Relaxed structures: P-3m1 ZrS2(0001) on R-3 ScCl3(0001)

3 cells of ZrS2(0001) on 1 of ScCl3(0001), with [1-100] along [1-210]; the film is strained by −0.4% and −0.4% in the plane and +0.4% along its normal. The learned potential PET-MAD placed the film on the substrate, for up to three pairs of terminations. DFT then relaxed up to 6 Å on each side of the interface, with the rest of the substrate held and the rest of the film rigid, and the same atoms of each slab alone.

The interface (24 Cl, 24 S, 8 Sc and 12 Zr atoms), relaxed in r2SCAN+rVV10:
68
Lattice="6.3481 0 0 -3.174 5.4976 0 0 0 57.6" pbc="T T F"
Cl 4.307 0.133 6.862
Cl 1.132 1.699 6.862
Cl 4.08 3.667 6.863
Sc 6.345 0.001 8.28
Sc 3.17 1.834 8.281
Cl 2.043 0.128 9.691
Cl 5.213 1.708 9.694
Cl 2.257 3.662 9.692
Cl 0.92 1.835 12.762
Cl -2.046 3.783 12.762
Cl 1.125 5.378 12.762
Sc 0 0 14.175
Sc 0 3.665 14.177
Cl -0.92 1.831 15.59
Cl 2.049 3.785 15.59
Cl -1.129 5.379 15.59
Cl 4.094 0.002 18.632
Cl 1.128 1.951 18.632
Cl 4.299 3.545 18.632
Sc 3.174 1.833 20.046
Sc 0 3.665 20.045
Cl -1.125 1.953 21.459
Cl 2.046 3.547 21.459
Cl -0.92 5.496 21.459
Cl 4.309 0.124 24.514
Cl 1.131 1.703 24.512
Cl 4.085 3.667 24.513
Sc 0.003 0.001 25.928
Sc 3.176 1.833 25.922
Cl 2.046 0.124 27.334
Cl 5.219 1.707 27.336
Cl 2.263 3.661 27.332
S 1.058 1.83 30.339
S -2.111 3.659 30.339
S 1.059 5.489 30.34
Zr 3.178 1.822 31.779
Zr 0.004 3.655 31.782
Zr 3.178 5.488 31.78
S 5.291 1.826 33.223
S 2.119 3.66 33.222
S -1.057 5.494 33.223
S 1.061 1.825 36.158
S 4.235 3.657 36.158
S 1.061 5.49 36.158
Zr 3.179 1.826 37.606
Zr 0.005 3.658 37.606
Zr -3.169 5.491 37.606
S 5.295 1.824 39.054
S 2.12 3.656 39.054
S -1.054 5.489 39.054
S 1.061 1.825 42.038
S 4.235 3.657 42.038
S 1.061 5.49 42.038
Zr 3.179 1.826 43.487
Zr 0.005 3.658 43.487
Zr -3.169 5.491 43.487
S 5.295 1.824 44.935
S 2.12 3.656 44.935
S -1.054 5.489 44.935
S 1.064 1.823 47.852
S -2.11 3.655 47.852
S 1.064 5.488 47.852
Zr 3.174 1.827 49.292
Zr 0 3.659 49.292
Zr 3.174 5.492 49.292
S 5.295 1.822 50.738
S 2.121 3.655 50.738
S -1.053 5.487 50.738

The strained slab of P-3m1 ZrS2(0001) alone (24 S and 12 Zr atoms), relaxed in r2SCAN+rVV10:
36
Lattice="6.3481 0 0 -3.174 5.4976 0 0 0 33.6" pbc="T T F"
S 1.058 1.827 6.605
S 4.232 3.659 6.605
S 1.06 5.491 6.604
Zr 3.181 1.824 8.048
Zr 0.007 3.656 8.052
Zr -3.167 5.489 8.054
S 5.291 1.827 9.494
S 2.117 3.658 9.492
S -1.057 5.491 9.495
S 1.061 1.825 12.415
S 4.235 3.657 12.415
S 1.061 5.49 12.415
Zr 3.179 1.826 13.864
Zr 0.005 3.658 13.864
Zr -3.169 5.491 13.864
S 5.295 1.824 15.312
S 2.12 3.656 15.312
S -1.054 5.489 15.312
S 1.061 1.825 18.296
S 4.235 3.657 18.296
S 1.061 5.49 18.296
Zr 3.179 1.826 19.745
Zr 0.005 3.658 19.745
Zr -3.169 5.491 19.745
S 5.295 1.824 21.192
S 2.12 3.656 21.192
S -1.054 5.489 21.192
S 1.064 1.823 24.11
S -2.11 3.655 24.11
S 1.064 5.488 24.11
Zr 3.174 1.827 25.55
Zr 0 3.659 25.55
Zr 3.174 5.492 25.55
S 5.295 1.822 26.996
S 2.121 3.655 26.996
S -1.053 5.487 26.996
